Relaxed structures: Fm-3m TiN(100) on Cmc21 BaMgF4(010)

8 cells of TiN(100) on 3 of BaMgF4(010), with [011] along [001]; the film is strained by +3.0% and −3.7% in the plane and +0.3% along its normal. The learned potential PET-MAD placed the film on the substrate, for up to three pairs of terminations. DFT then relaxed up to 6 Å on each side of the interface, with the rest of the substrate held and the rest of the film rigid, and the same atoms of each slab alone.

The strained slab of Fm-3m TiN(100) alone (48 N and 48 Ti atoms), relaxed in r2SCAN+rVV10:
96
Lattice="0 5.7646 0 -12.3255 0 0 0 0 24" pbc="T T F"
N -11.806 2.744 6.674
N -8.725 2.744 6.674
N -5.644 2.744 6.674
N -2.562 2.744 6.674
N -11.806 5.626 6.674
N -8.725 5.626 6.674
N -5.644 5.626 6.674
N -2.562 5.626 6.674
Ti -10.266 1.302 6.847
Ti -7.184 1.303 6.847
Ti -4.103 1.303 6.847
Ti -1.022 1.303 6.847
Ti -10.266 4.185 6.847
Ti -7.185 4.185 6.847
Ti -4.103 4.185 6.847
Ti -1.022 4.185 6.847
N -10.266 1.303 8.821
N -7.184 1.303 8.821
N -4.103 1.303 8.821
N -1.021 1.303 8.821
N -10.265 4.185 8.821
N -7.184 4.185 8.821
N -4.103 4.185 8.821
N -1.022 4.185 8.821
Ti -11.806 2.744 8.86
Ti -8.725 2.744 8.86
Ti -5.644 2.744 8.86
Ti -2.562 2.744 8.86
Ti -11.806 5.626 8.86
Ti -8.725 5.626 8.86
Ti -5.644 5.626 8.86
Ti -2.562 5.626 8.86
Ti -10.265 1.303 10.912
Ti -7.184 1.303 10.912
Ti -4.102 1.303 10.912
Ti -1.021 1.303 10.912
Ti -10.265 4.185 10.912
Ti -7.184 4.185 10.912
Ti -4.103 4.185 10.912
Ti -1.021 4.185 10.913
N -11.806 2.744 10.972
N -8.724 2.744 10.972
N -5.643 2.744 10.972
N -2.562 2.744 10.972
N -11.806 5.626 10.972
N -8.724 5.626 10.972
N -5.643 5.626 10.972
N -2.562 5.626 10.972
N -10.264 1.302 13.045
N -7.182 1.302 13.045
N -4.101 1.302 13.045
N -1.02 1.302 13.045
N -10.264 4.185 13.045
N -7.182 4.185 13.045
N -4.101 4.185 13.045
N -1.02 4.185 13.045
Ti -11.807 2.745 13.073
Ti -8.726 2.745 13.073
Ti -5.644 2.745 13.073
Ti -2.563 2.745 13.073
Ti -11.807 5.627 13.073
Ti -8.726 5.627 13.073
Ti -5.644 5.627 13.073
Ti -2.563 5.627 13.073
Ti -10.266 1.302 15.157
Ti -7.184 1.302 15.157
Ti -4.103 1.302 15.157
Ti -1.022 1.302 15.157
N -11.804 2.743 15.176
N -8.723 2.743 15.176
N -5.641 2.743 15.176
N -2.56 2.743 15.176
Ti -10.266 4.184 15.157
Ti -7.184 4.184 15.157
Ti -4.103 4.184 15.157
Ti -1.022 4.184 15.157
N -11.804 5.626 15.176
N -8.723 5.626 15.176
N -5.641 5.626 15.176
N -2.56 5.626 15.176
Ti -11.804 2.743 17.159
Ti -8.723 2.743 17.159
Ti -5.641 2.743 17.159
Ti -2.56 2.743 17.159
Ti -11.804 5.625 17.159
Ti -8.723 5.625 17.159
Ti -5.641 5.625 17.159
Ti -2.56 5.625 17.159
N -10.262 1.303 17.342
N -7.18 1.303 17.342
N -4.099 1.303 17.342
N -1.018 1.303 17.342
N -10.262 4.186 17.342
N -7.18 4.186 17.342
N -4.099 4.186 17.342
N -1.018 4.186 17.342
